Relaxed structures: Ca2Ni6GeC

In Ca2Ni6GeC, one Ni atom in 24 was replaced by Co or Ag. All runs used one cell of 40 atoms, in which the atoms and the lattice relaxed.

Ca2Ni6GeC (R-3m), relaxed in r2SCAN:
{"group": "R-3m", "cell": {"a": 5.29, "c": 17.196}, "sites": [["C", "3b", 0, 0, 0.5], ["Ca", "6c", 0, 0, 0.2828], ["Ge", "3a", 0, 0, 0], ["Ni", "18h", 0.0212, 0.5106, 0.7782]]}

Ca2Ni6GeC (R-3m), relaxed in PBEsol:
{"group": "R-3m", "cell": {"a": 5.265, "c": 17.113}, "sites": [["C", "3b", 0, 0, 0.5], ["Ca", "6c", 0, 0, 0.2827], ["Ge", "3a", 0, 0, 0], ["Ni", "18h", 0.0208, 0.5104, 0.778]]}

Ca2Ni6GeC (R-3m), relaxed in HSE06:
{"group": "R-3m", "cell": {"a": 5.304, "c": 17.15}, "sites": [["C", "3b", 0, 0, 0.5], ["Ca", "6c", 0, 0, 0.2806], ["Ge", "3a", 0, 0, 0], ["Ni", "18h", 0.0163, 0.5081, 0.7767]]}

Ca2Ni6GeC (R-3m), relaxed in HISS:
{"group": "R-3m", "cell": {"a": 5.292, "c": 17.021}, "sites": [["C", "3b", 0, 0, 0.5], ["Ca", "6c", 0, 0, 0.2793], ["Ge", "3a", 0, 0, 0], ["Ni", "18h", 0.015, 0.5075, 0.7761]]}

Co substituting for Ni in Ca2Ni6GeC (R-3m), 1 in 24, relaxed in r2SCAN:
40
Lattice="-0.0003 -6.1099 -5.7335 -5.2793 3.048 -5.7263 5.2912 3.0552 -5.7335" pbc="T T T"
Ni -1.228 -0.719 -15.279
Ni 1.244 -0.719 -15.277
Ni 0.009 1.423 -15.279
Ca -0.001 0.001 -12.313
Ge -2.6 1.501 -11.453
Ca -2.631 -1.529 -10.584
Ca 2.645 -1.527 -10.593
Ca 0.009 3.043 -10.584
Ni -1.233 -3.777 -9.547
Ni 1.235 -3.774 -9.55
Ni 0.001 -1.631 -9.547
Ni -3.858 0.806 -9.531
Co -1.394 0.805 -9.54
Ni 1.413 0.815 -9.547
Ni 3.886 0.817 -9.55
Ni -2.627 2.939 -9.531
Ni 2.655 2.956 -9.547
C -0.01 0.006 -8.611
Ni 2.639 -2.949 -7.666
Ni 3.874 -0.811 -7.666
Ni -2.643 -2.969 -7.641
Ni -3.879 -0.824 -7.647
Ni -1.411 -0.821 -7.649
Ni 1.403 -0.81 -7.644
Ni 0.006 1.632 -7.649
Ni -1.226 3.771 -7.647
Ni 1.249 3.773 -7.641
Ca 0.006 -3.055 -6.6
Ca -2.636 1.522 -6.603
Ca 2.648 1.522 -6.6
Ge -2.638 -1.53 -5.731
Ge -5.275 3.046 -5.73
Ge 0.006 3.049 -5.731
Ca 0.011 -0.006 -4.862
C -0.002 -3.055 -2.872
C -2.64 1.524 -2.866
C 2.645 1.529 -2.872
Ni -0.004 -1.432 -1.918
Ni -1.236 0.713 -1.915
Ni 1.239 0.719 -1.918

Co substituting for Ni in Ca2Ni6GeC (R-3m), 1 in 24, relaxed in PBEsol:
40
Lattice="-0.0005 -6.0808 -5.7051 -5.2553 3.0342 -5.6989 5.2659 3.0409 -5.7051" pbc="T T T"
Ni -1.225 -0.716 -15.207
Ni 1.239 -0.715 -15.205
Ni 0.008 1.419 -15.207
Ca -0.002 0.001 -12.258
Ge -2.592 1.496 -11.399
Ca -2.619 -1.521 -10.529
Ca 2.632 -1.519 -10.538
Ca 0.007 3.028 -10.529
Ni -1.229 -3.759 -9.502
Ni 1.231 -3.757 -9.506
Ni 0.002 -1.62 -9.503
Ni -3.843 0.801 -9.488
Co -1.389 0.802 -9.494
Ni 1.403 0.808 -9.503
Ni 3.869 0.812 -9.506
Ni -2.615 2.928 -9.488
Ni 2.641 2.943 -9.502
C -0.011 0.006 -8.567
Ni -2.632 -2.956 -7.602
Ni 2.627 -2.937 -7.625
Ni -3.862 -0.818 -7.608
Ni -1.403 -0.815 -7.608
Ni 1.393 -0.804 -7.603
Ni 3.857 -0.806 -7.625
Ni 0.005 1.623 -7.608
Ni -1.223 3.754 -7.608
Ni 1.244 3.757 -7.602
Ca 0.005 -3.04 -6.572
Ca -2.625 1.515 -6.572
Ca 2.635 1.516 -6.572
Ge -2.626 -1.523 -5.703
Ge -5.252 3.032 -5.702
Ge 0.006 3.036 -5.703
Ca 0.01 -0.006 -4.835
C -0.001 -3.04 -2.857
C -2.627 1.517 -2.853
C 2.632 1.521 -2.857
Ni -0.003 -1.427 -1.906
Ni -1.231 0.711 -1.903
Ni 1.234 0.716 -1.906

Co substituting for Ni in Ca2Ni6GeC (R-3m), 1 in 24, relaxed in HSE06:
40
Lattice="0.002 -6.1249 -5.718 -5.2918 3.0552 -5.7084 5.3053 3.0607 -5.718" pbc="T T T"
Ni -1.246 -0.733 -15.263
Ni 1.269 -0.733 -15.255
Ni 0.012 1.445 -15.263
Ca 0 0 -12.303
Ge -2.592 1.496 -11.408
Ca -2.634 -1.532 -10.513
Ca 2.654 -1.533 -10.523
Ca 0.01 3.047 -10.513
Ni -1.256 -3.798 -9.546
Ni 1.255 -3.793 -9.546
Ni 0.001 -1.616 -9.547
Ni -3.89 0.798 -9.527
Co -1.378 0.796 -9.533
Ni 1.4 0.807 -9.547
Ni 3.913 0.81 -9.546
Ni -2.636 2.969 -9.527
Ni 2.661 2.987 -9.546
C -0.008 0.005 -8.596
Ni -2.645 -3 -7.59
Ni 2.65 -2.979 -7.623
Ni -3.908 -0.821 -7.605
Ni -1.388 -0.815 -7.602
Ni 1.389 -0.802 -7.597
Ni 3.905 -0.806 -7.623
Ni 0.011 1.609 -7.602
Ni -1.243 3.795 -7.605
Ni 1.276 3.79 -7.59
Ca 0.012 -3.061 -6.616
Ca -2.641 1.525 -6.631
Ca 2.657 1.521 -6.616
Ge -2.642 -1.53 -5.717
Ge -5.283 3.05 -5.714
Ge 0.004 3.053 -5.717
Ca 0.01 -0.006 -4.814
C -0.003 -3.064 -2.866
C -2.646 1.528 -2.856
C 2.651 1.535 -2.866
Ni -0.006 -1.458 -1.89
Ni -1.258 0.726 -1.884
Ni 1.26 0.734 -1.89

Ag substituting for Ni in Ca2Ni6GeC (R-3m), 1 in 24, relaxed in r2SCAN:
40
Lattice="0.0133 -6.1036 -5.7314 -5.406 3.1212 -5.7932 5.2925 3.0403 -5.7314" pbc="T T T"
Ni -1.329 -0.661 -15.347
Ni 1.177 -0.679 -15.311
Ni -0.092 1.481 -15.347
C 2.6 -1.501 -14.351
Ca -0.047 0.027 -12.425
Ge -0.051 -2.993 -11.473
Ge 2.566 1.541 -11.473
Ca -2.761 -1.508 -10.689
Ca -0.074 3.145 -10.689
Ca 2.634 -1.52 -10.619
Ni -4.119 0.913 -9.698
Ni -2.85 3.111 -9.698
Ni -1.286 -3.712 -9.56
Ag -1.54 0.889 -9.557
Ni 2.571 2.97 -9.56
Ni 1.226 -3.742 -9.535
Ni -0.036 -1.583 -9.539
Ni 1.353 0.823 -9.539
Ni 3.854 0.809 -9.535
C -5.397 0.065 -8.661
C -2.755 4.642 -8.661
C 0.081 -0.047 -8.44
Ni 1.536 -0.887 -7.754
Ni -2.695 -2.907 -7.678
Ni -3.948 -0.738 -7.725
Ni -1.334 3.788 -7.725
Ni 1.17 3.788 -7.678
Ni 2.707 -3.002 -7.625
Ni -1.425 -0.805 -7.612
Ni 3.954 -0.844 -7.625
Ni -0.016 1.636 -7.612
Ca -0.014 -3.048 -6.633
Ca 2.633 1.536 -6.633
Ca -2.738 1.581 -6.616
Ge 2.56 -1.478 -5.79
Ca -0.083 0.048 -4.899
Ni -1.269 0.733 -1.954
Ni 0.006 -1.425 -1.922
Ni 1.237 0.707 -1.922
Ge -0.008 0.004 -0.008

Ag substituting for Ni in Ca2Ni6GeC (R-3m), 1 in 24, relaxed in PBEsol:
40
Lattice="0.009 -6.0772 -5.7054 -5.3694 3.1 -5.7627 5.2675 3.0309 -5.7054" pbc="T T T"
Ni -1.319 -0.662 -15.274
Ni -0.086 1.474 -15.274
Ni 1.177 -0.679 -15.242
C -2.723 -1.46 -14.32
C 2.59 -1.495 -14.284
C -0.097 3.088 -14.32
Ca -0.044 0.025 -12.371
Ge -0.048 -2.984 -11.421
Ge 5.269 -3.042 -11.416
Ge 2.56 1.533 -11.421
Ca -2.742 -1.509 -10.636
Ca 2.619 -1.512 -10.564
Ca -0.064 3.13 -10.636
Ni -4.085 0.899 -9.646
Ni -2.821 3.088 -9.646
Ni -1.281 -3.702 -9.52
Ni 1.221 -3.726 -9.492
Ni -0.037 -1.578 -9.503
Ni 1.348 0.821 -9.503
Ni 3.837 0.805 -9.492
Ag -1.518 0.877 -9.518
Ni 2.566 2.96 -9.52
C 0.07 -0.04 -8.424
Ni 1.509 -0.871 -7.705
Ni -3.92 -0.739 -7.687
Ni -1.32 3.765 -7.687
Ni 2.686 -2.983 -7.587
Ni -2.679 -2.903 -7.638
Ni -1.408 -0.807 -7.572
Ni 3.926 -0.834 -7.587
Ni -0.005 1.623 -7.572
Ni 1.175 3.771 -7.638
Ca -0.014 -3.038 -6.6
Ca 2.624 1.532 -6.6
Ca -2.714 1.567 -6.589
Ge 2.546 -1.47 -5.758
Ca -0.077 0.045 -4.869
Ni 0.005 -1.421 -1.909
Ni -1.263 0.729 -1.939
Ni 1.233 0.706 -1.909

Ag substituting for Ni in Ca2Ni6GeC (R-3m), 1 in 24, relaxed in HSE06:
40
Lattice="0.0201 -6.1278 -5.7068 -5.4335 3.137 -5.7656 5.3169 3.0465 -5.7068" pbc="T T T"
Ni -1.357 -0.67 -15.307
Ni 1.206 -0.696 -15.264
Ni -0.098 1.511 -15.307
C 2.616 -1.51 -14.285
Ca -0.045 0.026 -12.429
Ge -0.049 -3.008 -11.424
Ge 2.581 1.546 -11.424
Ca -2.775 -1.52 -10.605
Ca -0.071 3.164 -10.605
Ca 2.647 -1.528 -10.538
Ni -4.148 0.904 -9.674
Ni -2.857 3.141 -9.674
Ni 1.257 -3.765 -9.515
Ni -1.306 -3.741 -9.541
Ni -0.036 -1.574 -9.524
Ni 1.345 0.819 -9.524
Ni 3.889 0.794 -9.515
Ag -1.541 0.889 -9.52
Ni 2.587 3.002 -9.541
C -5.42 0.068 -8.623
C -2.769 4.66 -8.623
C 0.083 -0.048 -8.422
Ni 1.519 -0.877 -7.7
Ni -3.981 -0.727 -7.669
Ni -1.361 3.811 -7.669
Ni 2.716 -3.036 -7.57
Ni -2.695 -2.939 -7.618
Ni 3.987 -0.834 -7.57
Ni 1.197 3.804 -7.618
Ni -1.395 -0.796 -7.547
Ni -0.008 1.607 -7.547
Ca -0.009 -3.062 -6.64
Ca 2.648 1.539 -6.64
Ca -2.749 1.587 -6.617
Ge 2.571 -1.485 -5.769
Ca -0.077 0.044 -4.825
Ni 0.009 -1.457 -1.888
Ni -1.295 0.748 -1.92
Ni 1.266 0.721 -1.888
Ge -0.009 0.005 -0.01

Ag substituting for Ni in Ca2Ni6GeC (R-3m), 1 in 24, relaxed in HISS:
40
Lattice="0.0288 -6.1189 -5.6574 -5.4322 3.1363 -5.7116 5.3135 3.0345 -5.6574" pbc="T T T"
Ni -1.356 -0.674 -15.179
Ni -0.095 1.512 -15.179
Ni 1.216 -0.702 -15.136
C 2.622 -1.514 -14.156
Ca -0.042 0.024 -12.355
Ge -0.043 -3.005 -11.322
Ge 2.581 1.54 -11.322
Ca -2.77 -1.522 -10.489
Ca -0.067 3.16 -10.489
Ca 2.651 -1.531 -10.425
Ni -4.143 0.9 -9.593
Ni -2.851 3.138 -9.593
Ni -1.3 -3.741 -9.462
Ni 2.59 2.997 -9.462
Ni 1.267 -3.764 -9.441
Ni -0.029 -1.573 -9.444
Ni 1.348 0.812 -9.444
Ni 3.893 0.785 -9.441
Ag -1.535 0.886 -9.439
C -5.413 0.072 -8.544
C -2.769 4.652 -8.544
C 0.087 -0.05 -8.348
Ni 1.516 -0.875 -7.626
Ni -3.978 -0.721 -7.591
Ni -1.365 3.805 -7.591
Ni 2.715 -3.037 -7.501
Ni -2.687 -2.937 -7.541
Ni -1.386 -0.792 -7.469
Ni 3.988 -0.832 -7.501
Ni -0.007 1.596 -7.469
Ni 1.2 3.795 -7.541
Ca -0.003 -3.059 -6.603
Ca 2.647 1.532 -6.603
Ca -2.75 1.588 -6.574
Ge 2.572 -1.485 -5.723
Ca -0.072 0.042 -4.756
Ni 0.008 -1.459 -1.866
Ni -1.297 0.749 -1.892
Ni 1.267 0.723 -1.866
Ge -0.009 0.005 -0.009
